Relaxed structures: In0.1875Ga0.8125Sb/In0.125Al0.75Ga0.125Sb on InAs(001)

Each layer is strained to the substrate's lattice, and an alloy is one quasirandom cell.

Bulk In0.125Al0.75Ga0.125Sb, strained in its (001) plane (12 Al, 2 Ga, 2 In and 16 Sb atoms), relaxed in r2SCAN+rVV10:
32
Lattice="8.6069 0 0 0 8.6069 0 0 0 12.626" pbc="T T T"
In 0.021 0.017 0.769
Al 4.29 0.013 0.773
Al 0.016 4.29 0.775
Al 4.291 4.288 0.771
Sb 6.458 4.215 2.304
Sb 6.377 0.087 2.376
Sb 2.151 4.301 2.37
Sb 2.238 8.604 2.445
Al 2.159 2.163 3.967
Ga 6.444 2.167 3.97
Al 2.158 6.439 3.968
In 6.445 6.438 3.974
Sb 8.598 2.145 5.524
Sb 4.309 2.167 5.532
Sb 0.08 6.459 5.609
Sb 4.215 6.452 5.618
Ga 0.008 0.017 7.119
Al 4.296 0.024 7.117
Al 0.01 4.283 7.123
Al 4.298 4.29 7.117
Sb 2.146 0.011 8.687
Sb 2.165 4.29 8.676
Sb 6.446 4.304 8.663
Sb 6.461 8.606 8.672
Al 2.164 2.159 10.235
Al 6.437 2.16 10.231
Al 2.166 6.444 10.234
Al 6.442 6.445 10.237
Sb 0.005 2.24 11.74
Sb 4.291 2.148 11.816
Sb 0.001 6.373 11.765
Sb 4.305 6.457 11.837

A superlattice of the two layers (17 Al, 23 Ga, 8 In and 48 Sb atoms), relaxed in r2SCAN:
96
Lattice="8.6069 0 0 0 8.6069 0 0 0 37.7928" pbc="T T T"
In 0.011 0.028 0.814
Ga 4.292 0.028 0.77
Ga 0.012 4.278 0.822
Ga 4.294 4.286 0.813
Sb 6.436 4.3 2.344
Sb 2.265 0.024 2.434
Sb 6.342 0.003 2.405
Sb 2.173 4.275 2.371
Ga 6.391 2.167 3.913
Ga 2.213 6.438 3.905
Ga 6.394 6.439 3.908
Ga 2.211 2.166 3.957
Sb 0 6.457 5.332
Sb 8.594 2.149 5.352
Sb 4.303 6.443 5.544
Sb 4.312 2.163 5.562
Ga 4.305 4.307 7.097
In 8.604 4.309 7.083
Ga 4.305 8.603 7.105
In 8.604 8.601 7.084
Sb 2.249 4.304 8.718
Sb 6.356 4.305 8.721
Sb 2.233 8.606 8.737
Sb 6.372 8.604 8.741
Ga 2.202 2.163 10.259
Ga 6.405 2.163 10.259
Ga 2.202 6.443 10.259
Ga 6.405 6.443 10.258
Sb -0.001 2.232 11.72
Sb 8.605 6.372 11.714
Sb 4.304 2.14 11.862
Sb 4.306 6.467 11.857
Ga 8.604 4.306 13.348
Ga 4.307 4.306 13.362
Ga 4.306 8.603 13.416
In 8.602 8.602 13.366
Sb 2.161 4.315 14.886
Sb 6.445 4.306 14.902
Sb 2.227 8.593 15.013
Sb 6.378 8.605 15.029
Ga 2.182 2.188 16.448
Ga 6.422 2.189 16.494
Ga 2.182 6.416 16.502
Ga 6.424 6.417 16.503
Sb 0.021 2.237 17.943
Sb 0 6.37 17.988
Sb 4.277 2.181 18.052
Sb 4.304 6.428 18.096
In 0.023 0.02 19.604
Al 4.282 0.02 19.606
Al 0.019 4.282 19.611
Al 4.282 4.284 19.662
Sb 6.374 0.095 21.207
Sb 6.469 4.21 21.153
Sb 2.135 4.301 21.232
Sb 2.236 8.605 21.287
Al 2.156 2.16 22.815
Ga 6.447 2.164 22.815
Al 2.157 6.443 22.816
In 6.449 6.443 22.805
Sb 8.597 2.143 24.37
Sb 4.308 2.165 24.374
Sb 0.077 6.458 24.449
Sb 4.222 6.448 24.454
Ga 0.006 0.014 25.956
Al 4.297 0.02 25.953
Al 0.008 4.284 25.964
Al 4.298 4.288 25.958
Sb 2.145 0.011 27.517
Sb 6.462 -0.001 27.505
Sb 2.164 4.291 27.516
Sb 6.445 4.303 27.505
Al 2.163 2.154 29.066
Al 6.444 2.154 29.067
Al 2.165 6.45 29.068
Al 6.445 6.451 29.071
Sb 4.293 2.134 30.64
Sb 0.01 2.23 30.579
Sb 0.002 6.379 30.601
Sb 4.305 6.473 30.661
In 0.022 0.014 32.247
Al 4.29 0.015 32.247
Al 0.018 4.29 32.227
Al 4.292 4.29 32.186
Sb 6.44 4.22 33.726
Sb 2.176 4.305 33.793
Sb 6.376 0.089 33.858
Sb 2.24 8.603 33.928
Al 2.176 2.193 35.413
Ga 6.423 2.198 35.42
Al 2.184 6.412 35.424
In 6.43 6.415 35.428
Sb 8.596 2.245 36.924
Sb 4.305 2.181 37.011
Sb 0.089 6.362 37.021
Sb 4.222 6.439 37.104
